Relaxed structures from a DFT study of these cases:
- tricarbonyl(trimethylenemethane)ruthenium adsorbed on a full inhibitor layer of bis(dimethylamino)dimethylsilane (bound by SiMe2(NMe2)2 + H* → SiC4H12N* + C2H7N; 1.4 per nm²) on Cu2O(100) with 5.6 bridging OH per nm² (a model of copper's native oxide)
- the reaction O-H* + Ru(tmm)(CO)3 → O-Ru(CO)3(tmm·H)* (Ru(tmm)(CO)3 = tricarbonyl(trimethylenemethane)ruthenium) at a full inhibitor layer of bis(dimethylamino)dimethylsilane (bound by SiMe2(NMe2)2 + H* → SiC4H12N* + C2H7N; 1.4 per nm²) on Cu2O(100) with 5.6 bridging OH per nm² (a model of copper's native oxide)
- the reaction Ru(tmm)(CO)3 → Ru(tmm)(CO)2* + CO (Ru(tmm)(CO)3 = tricarbonyl(trimethylenemethane)ruthenium) at a full inhibitor layer of bis(dimethylamino)dimethylsilane (bound by SiMe2(NMe2)2 + H* → SiC4H12N* + C2H7N; 1.4 per nm²) on Cu2O(100) with 5.6 bridging OH per nm² (a model of copper's native oxide)
- the reaction [C4H12NSi]* + Ru(tmm)(CO)3 → [C4H12NSi]Ru(tmm)(CO)2* + CO (Ru(tmm)(CO)3 = tricarbonyl(trimethylenemethane)ruthenium) at a full inhibitor layer of bis(dimethylamino)dimethylsilane (bound by SiMe2(NMe2)2 + H* → SiC4H12N* + C2H7N; 1.4 per nm²) on Cu2O(100) with 5.6 bridging OH per nm² (a model of copper's native oxide)
- tricarbonyl(trimethylenemethane)ruthenium adsorbed on a full inhibitor layer of bis(dimethylamino)dimethylsilane (bound by SiMe2(NMe2)2 + H* → SiC4H12N* + C2H7N; 1.4 per nm²), less one molecule per cell, on Cu2O(100) with 5.6 bridging OH per nm² (a model of copper's native oxide)
- the reaction O-H* + Ru(tmm)(CO)3 → O-Ru(CO)3(tmm·H)* (Ru(tmm)(CO)3 = tricarbonyl(trimethylenemethane)ruthenium) at a full inhibitor layer of bis(dimethylamino)dimethylsilane (bound by SiMe2(NMe2)2 + H* → SiC4H12N* + C2H7N; 1.4 per nm²), less one molecule per cell, on Cu2O(100) with 5.6 bridging OH per nm² (a model of copper's native oxide)
- the reaction Ru(tmm)(CO)3 → Ru(tmm)(CO)2* + CO (Ru(tmm)(CO)3 = tricarbonyl(trimethylenemethane)ruthenium) at a full inhibitor layer of bis(dimethylamino)dimethylsilane (bound by SiMe2(NMe2)2 + H* → SiC4H12N* + C2H7N; 1.4 per nm²), less one molecule per cell, on Cu2O(100) with 5.6 bridging OH per nm² (a model of copper's native oxide)
- the reaction [C4H12NSi]* + Ru(tmm)(CO)3 → [C4H12NSi]Ru(tmm)(CO)2* + CO (Ru(tmm)(CO)3 = tricarbonyl(trimethylenemethane)ruthenium) at a full inhibitor layer of bis(dimethylamino)dimethylsilane (bound by SiMe2(NMe2)2 + H* → SiC4H12N* + C2H7N; 1.4 per nm²), less one molecule per cell, on Cu2O(100) with 5.6 bridging OH per nm² (a model of copper's native oxide)

They can include metastable forms and reference structures, such as a clean host or a free molecule. Learned potentials proposed many of the starting structures, and made any amorphous part.

A slab (C15Cu64H44N2O43RuSi2), relaxed in r2SCAN+rVV10 with the first 56 atoms held:
171
Lattice="11.9648 0 0 0 11.9648 0 0 0 30" pbc="T T F"
H 2.984 0.804 6.008
H 8.967 0.816 6.012
H 5.975 3.802 6.002
H 11.955 3.81 6.005
H 2.991 6.791 6.003
H 8.97 6.787 6
H 5.982 9.79 6.003
H 11.963 9.783 6.015
O 5.976 2.989 6.521
O 11.957 2.994 6.521
O 2.989 5.976 6.522
O 8.971 5.975 6.521
O 5.98 8.975 6.521
O 11.962 8.967 6.53
O 2.984 11.954 6.526
O 8.966 11.963 6.525
Cu 1.565 0.014 7.71
Cu 4.402 0.014 7.711
Cu 7.549 0.019 7.712
Cu 10.384 0.017 7.71
Cu 1.411 3.013 7.706
Cu 4.558 3.011 7.706
Cu 7.394 3.013 7.707
Cu 10.54 3.014 7.707
Cu 1.57 6.001 7.707
Cu 4.406 5.999 7.709
Cu 7.552 5.999 7.706
Cu 10.388 6.001 7.708
Cu 1.416 8.988 7.714
Cu 4.563 8.997 7.707
Cu 7.397 8.995 7.708
Cu 10.542 8.988 7.713
O 5.975 0.001 8.656
O 2.984 2.989 8.651
O 8.967 2.991 8.653
O 5.98 5.982 8.652
O 11.962 5.983 8.652
O 2.992 8.972 8.655
O 8.968 8.971 8.656
O 11.957 11.963 8.655
Cu 2.983 1.487 9.713
Cu 5.978 1.505 9.71
Cu 8.969 1.488 9.714
Cu 11.959 1.503 9.708
Cu 2.985 4.491 9.708
Cu 5.98 4.481 9.716
Cu 8.97 4.493 9.71
Cu 11.96 4.482 9.714
Cu 2.989 7.469 9.715
Cu 5.978 7.486 9.708
Cu 8.969 7.469 9.718
Cu 11.961 7.485 9.71
Cu 2.986 10.476 9.71
Cu 5.977 10.463 9.717
Cu 8.969 10.476 9.71
Cu 11.958 10.46 9.715
O 8.952 -0.001 10.793
O 6.024 2.99 10.802
O 11.87 2.986 10.792
O 3.028 5.976 10.778
O 9.031 5.981 10.785
O 5.952 8.973 10.784
O 11.918 8.969 10.789
O 3.019 11.96 10.795
Cu 1.429 2.924 11.818
Cu 4.497 2.947 11.835
Cu 1.541 5.913 11.847
Cu 4.546 5.934 11.818
Cu 1.453 8.946 11.846
Cu 4.432 8.966 11.819
Cu 4.515 0.05 11.878
Cu 7.493 0.073 11.908
Cu 7.47 3.041 11.947
Cu 10.412 3.005 11.925
Cu 10.521 5.935 11.859
Cu 7.553 5.958 11.861
Cu 7.434 8.981 11.867
Cu 10.425 8.979 11.863
Cu 1.514 11.937 11.859
Cu 10.444 11.961 11.866
O 2.954 2.862 12.842
O 0.057 5.854 12.917
O 6.048 5.896 12.886
O 2.948 8.94 12.904
O 8.926 9.011 12.93
O 11.961 11.931 12.904
O 6.004 0.149 12.98
O 8.947 3.083 13.049
Cu 5.838 7.515 13.724
Cu 2.992 1.32 13.85
Cu 5.807 4.323 13.817
Cu 3.001 4.46 13.755
Cu 3.057 7.333 13.804
Cu 0.064 7.474 13.778
Cu 5.83 10.474 13.782
Cu 0.045 1.5 13.903
Cu 8.989 1.479 13.94
Cu 0.086 4.293 13.894
Cu 9.127 7.461 13.891
Cu 0.036 10.363 13.856
Cu 2.973 10.514 13.856
Cu 8.998 10.587 13.872
Cu 5.837 1.656 14.022
Cu 9.248 4.642 13.988
O 5.606 8.974 14.829
O 3.087 5.876 14.936
O 0.045 8.892 14.953
O 8.972 0.023 15.086
O 0.072 2.892 15.113
O 9.33 6.101 15.119
O 3.011 11.902 15.094
O 5.702 3.069 15.197
H 3.928 5.771 15.446
H 6.271 8.979 15.529
H 3.882 11.859 15.513
H 9.789 0.042 15.603
H 0.899 2.864 15.611
H 10.171 6.285 15.578
H 7.132 5.34 15.906
H 1.149 6.025 16.239
H 6.431 6.901 16.316
H 2.604 8.008 16.419
H 7.98 10.04 16.374
H 2.742 3.622 16.479
H 6.316 11.796 16.542
C 6.517 5.859 16.643
Si 0.223 8.684 16.575
H 3.251 1.937 16.674
Si 5.183 3.497 16.69
N 5.191 5.256 16.753
H 2.441 9.732 16.751
H 11.77 5.055 16.863
C 3.428 2.959 17.019
C 0.396 5.965 17.029
N 11.496 7.142 17.024
C 2.036 8.745 16.994
H 10.219 10.09 17.128
H 11.723 11.021 17.097
C 7.529 9.542 17.229
H 7.871 8.536 17.443
C 11.274 10.073 17.412
C 5.882 11.291 17.401
H 7.058 5.848 17.602
H 4.382 6.974 17.644
C 6.199 9.915 17.618
H 7.4 3.131 17.694
C 4.432 5.897 17.826
H 4.938 11.674 17.774
H 3.411 5.518 17.855
H 9.851 6.185 17.926
H 6.351 1.761 18.034
C 6.378 2.847 17.957
H 0.919 5.847 17.992
O 9.469 0.976 18.107
H 3.177 3.006 18.082
C 10.495 7.059 18.08
H 9.863 7.946 18.081
H 2.212 8.552 18.057
C 8.699 0.209 18.461
H 11.328 10.027 18.502
H 4.894 5.746 18.814
H 6.156 3.254 18.949
C 5.748 9.358 18.853
Ru 7.393 10.882 19.014
H 10.949 6.967 19.078
H 6.061 8.355 19.114
H 4.798 9.685 19.257
C 8.557 9.878 20.151
C 6.595 -0.001 20.374
O 9.253 9.248 20.805
O 6.083 0.648 21.165

A slab (C15Cu64H44N2O43RuSi2), relaxed in r2SCAN+rVV10 with the first 56 atoms held:
171
Lattice="11.9648 0 0 0 11.9648 0 0 0 30" pbc="T T F"
H 2.984 0.804 6.008
H 8.967 0.816 6.012
H 5.975 3.802 6.002
H 11.955 3.81 6.005
H 2.991 6.791 6.003
H 8.97 6.787 6
H 5.982 9.79 6.003
H 11.963 9.783 6.015
O 5.976 2.989 6.521
O 11.957 2.994 6.521
O 2.989 5.976 6.522
O 8.971 5.975 6.521
O 5.98 8.975 6.521
O 11.962 8.967 6.53
O 2.984 11.954 6.526
O 8.966 11.963 6.525
Cu 1.565 0.014 7.71
Cu 4.402 0.014 7.711
Cu 7.549 0.019 7.712
Cu 10.384 0.017 7.71
Cu 1.411 3.013 7.706
Cu 4.558 3.011 7.706
Cu 7.394 3.013 7.707
Cu 10.54 3.014 7.707
Cu 1.57 6.001 7.707
Cu 4.406 5.999 7.709
Cu 7.552 5.999 7.706
Cu 10.388 6.001 7.708
Cu 1.416 8.988 7.714
Cu 4.563 8.997 7.707
Cu 7.397 8.995 7.708
Cu 10.542 8.988 7.713
O 5.975 0.001 8.656
O 2.984 2.989 8.651
O 8.967 2.991 8.653
O 5.98 5.982 8.652
O 11.962 5.983 8.652
O 2.992 8.972 8.655
O 8.968 8.971 8.656
O 11.957 11.963 8.655
Cu 2.983 1.487 9.713
Cu 5.978 1.505 9.71
Cu 8.969 1.488 9.714
Cu 11.959 1.503 9.708
Cu 2.985 4.491 9.708
Cu 5.98 4.481 9.716
Cu 8.97 4.493 9.71
Cu 11.96 4.482 9.714
Cu 2.989 7.469 9.715
Cu 5.978 7.486 9.708
Cu 8.969 7.469 9.718
Cu 11.961 7.485 9.71
Cu 2.986 10.476 9.71
Cu 5.977 10.463 9.717
Cu 8.969 10.476 9.71
Cu 11.958 10.46 9.715
O 8.991 0 10.792
O 5.96 2.991 10.793
O 11.96 2.986 10.783
O 3.046 5.976 10.784
O 9.007 5.978 10.784
O 0.034 8.969 10.797
O 5.883 8.972 10.79
O 2.953 11.961 10.795
Cu 7.477 0.012 11.842
Cu 10.462 2.981 11.847
Cu 10.527 5.989 11.823
Cu 7.407 8.998 11.812
Cu 10.474 8.98 11.827
Cu 4.451 0.004 11.864
Cu 1.484 2.972 11.857
Cu 4.468 2.975 11.87
Cu 7.462 3.012 11.851
Cu 1.569 5.98 11.866
Cu 4.538 6.004 11.861
Cu 7.521 6.013 11.86
Cu 1.474 8.945 11.942
Cu 4.423 8.979 11.917
Cu 1.494 11.892 11.915
Cu 10.476 11.914 11.886
O 8.933 9.024 12.831
O 5.97 0.027 12.901
O 2.968 2.957 12.935
O 8.965 3.014 12.908
O 0.061 6.005 12.895
O 6.035 6.058 12.931
O 2.952 8.956 13.036
O 11.961 11.814 12.982
Cu 8.918 1.425 13.827
Cu 11.912 1.473 13.832
Cu 11.893 4.386 13.763
Cu 6.056 4.453 13.826
Cu 3.18 4.55 13.834
Cu 9.09 4.606 13.826
Cu 8.996 7.441 13.768
Cu 11.79 7.595 13.799
Cu 8.904 10.58 13.811
Cu 3.055 1.382 13.883
Cu 6.036 1.593 13.863
Cu 6.055 7.635 13.884
Cu 6.01 10.441 13.883
Cu 3.241 7.389 13.952
Cu 11.789 10.295 14.004
Cu 3.042 10.541 13.957
O 11.909 2.949 14.944
O 8.815 0.012 15.022
O 6.082 3.037 15.003
O 9.105 6.048 14.974
O 3.082 0.01 15.13
O 3.341 5.925 15.068
O 6.037 9.044 15.093
O 11.662 8.866 15.161
H 0.823 2.982 15.344
H 4.194 5.807 15.51
H 9.946 6.166 15.48
H 9.609 0.036 15.57
H 6.866 9.078 15.589
H 3.943 11.959 15.57
H 1.157 6.592 15.899
H 7.133 5.84 16.248
H 8.72 3.976 16.401
H 0.472 5.056 16.433
H 8.662 2.217 16.526
H 8.723 8.299 16.476
Si 6.382 3.161 16.618
O 2.543 3.258 16.554
C 0.566 6.117 16.685
Si 11.164 8.476 16.668
H 9.201 9.997 16.653
H 5.709 6.714 16.836
N 11.205 6.72 16.792
C 8.224 3.144 16.907
H 6.101 0.781 17.045
C 9.399 8.981 17.004
O 10.936 0.475 17.059
C 6.405 5.893 17.062
H 4.54 1.594 17.192
N 5.699 4.632 17.228
C 5.601 1.676 17.432
C 2.082 2.611 17.382
H 1.137 6.194 17.625
H 1.419 8.938 17.633
C 11.83 0.878 17.652
H 10.455 5.017 17.753
C 10.458 6.104 17.885
H 9.421 6.44 17.884
C 0.392 9.202 17.9
H 0.333 10.29 17.936
H 8.448 3.216 17.976
H 6.946 6.178 17.98
H 3.916 5.383 18.074
H 9.158 8.942 18.069
C 4.738 4.691 18.309
O 3.226 11.159 18.443
C 2.485 0.059 18.527
H 5.708 1.667 18.52
H 4.305 3.711 18.497
Ru 1.283 1.544 18.734
H 10.898 6.319 18.872
H 0.196 8.827 18.909
H 5.205 5.039 19.244
H 0.47 4.153 19.549
H 10.994 3.019 19.678
C 0.102 3.155 19.751
H 2.679 3.44 20.354
C 2.271 2.453 20.532
C 0.852 2.304 20.622
H 11.286 0.766 20.662
C 0.387 0.955 20.707
H 2.905 1.765 21.078
H 0.977 0.232 21.255

A slab (C15Cu64H44N2O43RuSi2), relaxed in r2SCAN+rVV10 with the first 56 atoms held:
171
Lattice="11.9648 0 0 0 11.9648 0 0 0 30" pbc="T T F"
H 2.984 0.804 6.008
H 8.967 0.816 6.012
H 5.975 3.802 6.002
H 11.955 3.81 6.005
H 2.991 6.791 6.003
H 8.97 6.787 6
H 5.982 9.79 6.003
H 11.963 9.783 6.015
O 5.976 2.989 6.521
O 11.957 2.994 6.521
O 2.989 5.976 6.522
O 8.971 5.975 6.521
O 5.98 8.975 6.521
O 11.962 8.967 6.53
O 2.984 11.954 6.526
O 8.966 11.963 6.525
Cu 1.565 0.014 7.71
Cu 4.402 0.014 7.711
Cu 7.549 0.019 7.712
Cu 10.384 0.017 7.71
Cu 1.411 3.013 7.706
Cu 4.558 3.011 7.706
Cu 7.394 3.013 7.707
Cu 10.54 3.014 7.707
Cu 1.57 6.001 7.707
Cu 4.406 5.999 7.709
Cu 7.552 5.999 7.706
Cu 10.388 6.001 7.708
Cu 1.416 8.988 7.714
Cu 4.563 8.997 7.707
Cu 7.397 8.995 7.708
Cu 10.542 8.988 7.713
O 5.975 0.001 8.656
O 2.984 2.989 8.651
O 8.967 2.991 8.653
O 5.98 5.982 8.652
O 11.962 5.983 8.652
O 2.992 8.972 8.655
O 8.968 8.971 8.656
O 11.957 11.963 8.655
Cu 2.983 1.487 9.713
Cu 5.978 1.505 9.71
Cu 8.969 1.488 9.714
Cu 11.959 1.503 9.708
Cu 2.985 4.491 9.708
Cu 5.98 4.481 9.716
Cu 8.97 4.493 9.71
Cu 11.96 4.482 9.714
Cu 2.989 7.469 9.715
Cu 5.978 7.486 9.708
Cu 8.969 7.469 9.718
Cu 11.961 7.485 9.71
Cu 2.986 10.476 9.71
Cu 5.977 10.463 9.717
Cu 8.969 10.476 9.71
Cu 11.958 10.46 9.715
O 8.957 0 10.794
O 6.02 2.991 10.794
O 11.895 2.987 10.791
O 3.005 5.976 10.78
O 9.027 5.979 10.782
O 0.025 8.969 10.797
O 5.919 8.973 10.79
O 2.977 11.959 10.793
Cu 1.446 2.951 11.831
Cu 4.496 2.969 11.825
Cu 4.513 5.999 11.825
Cu 7.537 6.018 11.842
Cu 7.431 9.009 11.835
Cu 10.47 8.997 11.833
Cu 4.465 0.003 11.873
Cu 7.472 0.025 11.878
Cu 10.446 0.002 11.872
Cu 7.482 3.025 11.914
Cu 10.432 2.989 11.914
Cu 1.534 5.918 11.866
Cu 10.518 5.934 11.851
Cu 1.493 8.924 11.91
Cu 4.445 8.955 11.897
Cu 1.484 11.942 11.865
O 5.968 0.043 12.936
O 2.972 2.918 12.853
O 0.043 5.862 12.923
O 6.026 6.047 12.865
O 8.948 9.056 12.868
O 11.95 11.939 12.931
O 8.955 3.042 13.019
O 2.974 8.896 13.006
Cu 2.913 1.373 13.847
Cu 3.007 4.476 13.829
Cu 5.923 4.45 13.754
Cu 9.014 7.487 13.822
Cu 11.922 7.48 13.777
Cu 5.98 7.61 13.824
Cu -0.001 1.523 13.913
Cu 8.948 1.452 13.936
Cu 5.92 1.606 13.892
Cu 0.022 4.305 13.901
Cu 9.132 4.629 13.936
Cu 3.117 7.303 13.925
Cu 5.952 10.431 13.868
Cu 11.911 10.362 13.866
Cu 2.932 10.492 13.913
Cu 8.94 10.593 13.878
O 5.829 3.08 14.98
O 9.144 6.106 15.038
O 11.809 8.889 14.956
O 5.92 9.004 15.042
O 8.903 0.016 15.108
O 11.957 2.915 15.13
O 3.111 5.847 15.058
O 2.798 11.94 15.058
H 9.961 6.3 15.545
H 9.723 0.009 15.618
H 0.826 2.904 15.617
H 3.939 5.663 15.558
H 6.733 9.019 15.565
H 3.545 0.012 15.668
H 7.023 5.765 16.058
H 0.916 6.002 16.311
Si 5.73 3.335 16.596
H 5.873 6.979 16.625
H 2.286 7.945 16.577
Si 11.878 8.65 16.579
H 5.66 10.876 16.723
H 3.476 2.326 16.784
H 8.157 3.679 16.828
C 6.291 5.991 16.838
H 2.12 9.686 16.836
N 5.223 4.992 16.873
H 11.54 5.009 16.895
N 11.179 7.085 16.955
H 9.856 10.026 17.015
H 4.763 1.165 17.145
H 7.732 2.001 17.134
C 0.124 5.944 17.062
C 1.702 8.71 17.1
H 11.355 10.964 17.162
C 4.435 2.198 17.295
C 7.42 3.033 17.317
C 10.884 10.001 17.39
H 7.19 11.635 17.398
C 6.385 10.921 17.528
H 4.722 8.854 17.723
H 9.574 6.037 17.815
H 6.832 6.051 17.796
H 3.885 6.297 17.831
H 9.365 7.786 17.773
H 3.428 4.598 17.905
C 4.276 5.281 17.947
C 10.096 6.993 17.93
H 0.599 5.884 18.054
H 1.829 8.564 18.177
C 6.626 9.728 18.281
H 4.276 2.33 18.367
H 7.461 3.22 18.393
C 5.469 8.916 18.506
H 10.848 9.903 18.478
O 2.622 11.652 18.819
H 4.735 5.211 18.946
H 10.457 7.052 18.969
C 3.694 11.38 19.114
H 5.554 8.056 19.159
H 8.313 10.588 19.339
C 7.489 9.889 19.41
Ru 5.478 10.874 19.584
C 6.068 0.641 20.145
H 7.625 9.054 20.087
O 6.433 1.678 20.464
C 5.05 10.194 21.32
O 4.817 9.752 22.349

A slab (C8Cu64H38N2O40Si2), relaxed in r2SCAN+rVV10 with the first 56 atoms held:
154
Lattice="11.9648 0 0 0 11.9648 0 0 0 27.5" pbc="T T F"
H 2.984 0.804 6.008
H 8.967 0.816 6.012
H 5.975 3.802 6.002
H 11.955 3.81 6.005
H 2.991 6.791 6.003
H 8.97 6.787 6
H 5.982 9.79 6.003
H 11.963 9.783 6.015
O 5.976 2.989 6.521
O 11.957 2.994 6.521
O 2.989 5.976 6.522
O 8.971 5.975 6.521
O 5.98 8.975 6.521
O 11.962 8.967 6.53
O 2.984 11.954 6.526
O 8.966 11.963 6.525
Cu 1.565 0.014 7.71
Cu 4.402 0.014 7.711
Cu 7.549 0.019 7.711
Cu 10.384 0.017 7.71
Cu 1.411 3.013 7.706
Cu 4.558 3.011 7.706
Cu 7.394 3.013 7.707
Cu 10.54 3.014 7.707
Cu 1.57 6.001 7.706
Cu 4.406 5.999 7.708
Cu 7.552 5.999 7.706
Cu 10.388 6.001 7.708
Cu 1.416 8.988 7.714
Cu 4.563 8.997 7.706
Cu 7.397 8.995 7.708
Cu 10.542 8.988 7.713
O 5.975 0.001 8.656
O 2.984 2.989 8.651
O 8.967 2.991 8.653
O 5.98 5.982 8.652
O 11.962 5.983 8.652
O 2.992 8.972 8.655
O 8.968 8.971 8.656
O 11.957 11.963 8.655
Cu 2.983 1.487 9.713
Cu 5.978 1.505 9.71
Cu 8.969 1.488 9.714
Cu 11.959 1.503 9.708
Cu 2.985 4.491 9.708
Cu 5.98 4.481 9.716
Cu 8.97 4.493 9.71
Cu 11.96 4.482 9.714
Cu 2.989 7.469 9.715
Cu 5.978 7.486 9.708
Cu 8.969 7.469 9.718
Cu 11.961 7.485 9.71
Cu 2.986 10.476 9.71
Cu 5.977 10.463 9.717
Cu 8.969 10.476 9.71
Cu 11.958 10.46 9.715
O 8.951 0 10.794
O 5.994 2.991 10.799
O 11.885 2.986 10.789
O 3.044 5.977 10.78
O 8.993 5.98 10.788
O 5.954 8.973 10.786
O 11.961 8.969 10.789
O 3.009 11.959 10.792
Cu 1.436 2.944 11.825
Cu 4.473 2.969 11.837
Cu 1.553 5.916 11.84
Cu 10.504 5.93 11.834
Cu 7.449 8.992 11.847
Cu 10.456 8.98 11.842
Cu 4.501 0.012 11.877
Cu 7.479 0.047 11.895
Cu 7.443 3.029 11.934
Cu 10.414 2.991 11.903
Cu 4.541 5.984 11.851
Cu 7.522 5.988 11.88
Cu 1.484 8.93 11.865
Cu 4.477 8.955 11.88
Cu 1.513 11.937 11.862
Cu 10.449 11.962 11.862
O 2.945 2.917 12.867
O 0.05 5.856 12.882
O 6.03 5.99 12.937
O 2.975 8.916 12.938
O 8.951 9.022 12.898
O 11.963 11.925 12.91
O 5.987 0.081 12.972
O 8.936 3.045 13.01
Cu 11.958 7.47 13.75
Cu 2.987 1.334 13.817
Cu 5.785 4.384 13.808
Cu 3.008 4.523 13.778
Cu 9.071 7.451 13.841
Cu 0.03 1.504 13.895
Cu 8.986 1.457 13.925
Cu 0.058 4.307 13.878
Cu 9.198 4.611 13.942
Cu 3.107 7.346 13.881
Cu 6.023 7.586 13.853
Cu 6.016 10.449 13.878
Cu 11.939 10.354 13.857
Cu 2.998 10.491 13.873
Cu 8.977 10.581 13.871
Cu 5.805 1.619 13.963
O 11.876 8.874 14.941
O 3.114 5.902 15.016
O 6.045 9.012 15.043
O 8.948 0.016 15.08
O 0.047 2.905 15.096
O 5.612 3.057 15.102
O 9.253 6.077 15.054
O 3.018 11.908 15.061
H 3.952 5.768 15.516
H 10.086 6.268 15.536
H 6.9 9.02 15.493
H 3.885 11.893 15.488
H 9.756 0.008 15.609
H 0.877 2.882 15.59
H 7.156 5.15 16.001
H 1.083 6.028 16.268
H 2.661 3.682 16.383
H 3.042 1.95 16.503
H 6.528 6.712 16.515
Si 5.087 3.361 16.624
H 2.383 8.054 16.567
Si 11.942 8.632 16.563
C 6.568 5.648 16.774
C 3.286 2.941 16.894
H 11.75 4.977 16.854
N 5.218 5.095 16.851
N 11.307 7.036 16.927
H 2.131 9.77 16.885
C 0.298 5.932 17.022
H 9.865 9.937 16.966
C 1.753 8.768 17.107
H 11.324 10.916 17.167
C 10.881 9.935 17.37
H 6.094 1.331 17.622
H 7.231 2.672 17.627
H 7.109 5.551 17.728
C 6.183 2.408 17.789
H 9.772 5.912 17.814
H 4.465 6.817 17.782
H 9.469 7.646 17.763
H 3.424 5.401 17.919
C 4.462 5.732 17.927
C 10.243 6.895 17.918
H 3.028 2.954 17.956
H 0.779 5.886 18.012
H 1.874 8.584 18.178
H 10.818 9.823 18.454
H 5.937 2.604 18.836
H 4.891 5.528 18.921
H 10.614 6.981 18.951

A slab (C8Cu64H38N2O40Si2), relaxed in r2SCAN+rVV10 with the first 56 atoms held:
154
Lattice="11.9648 0 0 0 11.9648 0 0 0 27.5" pbc="T T F"
H 2.984 0.804 6.008
H 8.967 0.816 6.012
H 5.975 3.802 6.002
H 11.955 3.81 6.005
H 2.991 6.791 6.003
H 8.97 6.787 6
H 5.982 9.79 6.003
H 11.963 9.783 6.015
O 5.976 2.989 6.521
O 11.957 2.994 6.521
O 2.989 5.976 6.522
O 8.971 5.975 6.521
O 5.98 8.975 6.521
O 11.962 8.967 6.53
O 2.984 11.954 6.526
O 8.966 11.963 6.525
Cu 1.565 0.014 7.71
Cu 4.402 0.014 7.711
Cu 7.549 0.019 7.711
Cu 10.384 0.017 7.71
Cu 1.411 3.013 7.706
Cu 4.558 3.011 7.706
Cu 7.394 3.013 7.707
Cu 10.54 3.014 7.707
Cu 1.57 6.001 7.706
Cu 4.406 5.999 7.708
Cu 7.552 5.999 7.706
Cu 10.388 6.001 7.708
Cu 1.416 8.988 7.714
Cu 4.563 8.997 7.706
Cu 7.397 8.995 7.708
Cu 10.542 8.988 7.713
O 5.975 0.001 8.656
O 2.984 2.989 8.651
O 8.967 2.991 8.653
O 5.98 5.982 8.652
O 11.962 5.983 8.652
O 2.992 8.972 8.655
O 8.968 8.971 8.656
O 11.957 11.963 8.655
Cu 2.983 1.487 9.713
Cu 5.978 1.505 9.71
Cu 8.969 1.488 9.714
Cu 11.959 1.503 9.708
Cu 2.985 4.491 9.708
Cu 5.98 4.481 9.716
Cu 8.97 4.493 9.71
Cu 11.96 4.482 9.714
Cu 2.989 7.469 9.715
Cu 5.978 7.486 9.708
Cu 8.969 7.469 9.718
Cu 11.961 7.485 9.71
Cu 2.986 10.476 9.71
Cu 5.977 10.463 9.717
Cu 8.969 10.476 9.71
Cu 11.958 10.46 9.715
O 8.947 0 10.792
O 6.006 2.991 10.798
O 11.891 2.986 10.786
O 3.065 5.977 10.78
O 8.996 5.979 10.785
O 5.947 8.973 10.789
O 11.939 8.969 10.788
O 2.993 11.96 10.795
Cu 1.444 2.946 11.818
Cu 4.482 2.971 11.829
Cu 1.567 5.917 11.831
Cu 10.51 5.932 11.825
Cu 10.434 8.98 11.844
Cu 4.488 0.008 11.873
Cu 7.469 0.032 11.886
Cu 7.458 3.033 11.929
Cu 10.423 2.989 11.902
Cu 4.563 5.987 11.85
Cu 7.534 5.998 11.887
Cu 1.462 8.934 11.86
Cu 4.454 8.956 11.862
Cu 7.429 8.986 11.867
Cu 1.49 11.939 11.862
Cu 10.435 11.957 11.872
O 2.956 2.922 12.858
O 0.061 5.859 12.865
O 6.047 6.005 12.948
O 2.953 8.924 12.93
O 8.934 9.012 12.909
O 11.945 11.922 12.918
O 5.978 0.058 12.967
O 8.948 3.046 13.009
Cu 0.001 7.463 13.748
Cu 2.967 1.339 13.805
Cu 5.793 4.384 13.791
Cu 3.009 4.528 13.769
Cu 0.028 1.505 13.897
Cu 8.937 1.459 13.924
Cu 0.078 4.315 13.867
Cu 9.222 4.608 13.943
Cu 3.087 7.349 13.871
Cu 9.083 7.445 13.851
Cu 5.93 7.6 13.863
Cu 11.929 10.348 13.859
Cu 5.915 10.437 13.898
Cu 2.969 10.502 13.866
Cu 8.905 10.57 13.877
Cu 5.803 1.603 13.952
O 11.877 8.864 14.936
O 3.119 5.906 15.011
O 8.924 0.014 15.072
O 0.058 2.916 15.084
O 5.616 3.049 15.079
O 9.28 6.069 15.056
O 5.858 9.009 15.075
O 2.995 11.919 15.058
H 3.967 5.77 15.494
H 10.11 6.267 15.542
H 4.984 8.99 15.489
H 3.871 11.923 15.47
H 8.105 0.018 15.584
H 0.882 2.886 15.587
H 7.184 5.122 15.951
H 1.101 6.053 16.251
H 2.673 3.711 16.398
H 6.588 6.701 16.447
H 3.045 1.977 16.498
Si 5.101 3.37 16.603
H 2.346 8.096 16.595
Si 11.904 8.639 16.563
C 6.611 5.64 16.722
H 11.794 4.977 16.845
N 5.254 5.103 16.818
C 3.302 2.964 16.893
N 11.31 7.026 16.925
H 2.071 9.819 16.892
C 0.324 5.942 17.01
H 9.774 9.834 16.951
C 1.71 8.812 17.125
H 11.153 10.908 17.084
C 10.793 9.908 17.34
H 6.048 1.334 17.646
H 7.252 2.619 17.556
H 7.159 5.548 17.672
C 6.199 2.411 17.763
H 9.806 5.868 17.823
H 4.53 6.836 17.754
H 9.472 7.597 17.784
H 3.478 5.429 17.909
C 4.52 5.751 17.902
C 10.26 6.859 17.927
H 3.059 2.968 17.959
H 0.813 5.904 17.997
H 1.83 8.643 18.198
H 10.755 9.828 18.429
H 6.002 2.656 18.81
H 4.96 5.55 18.89
H 10.642 6.946 18.955
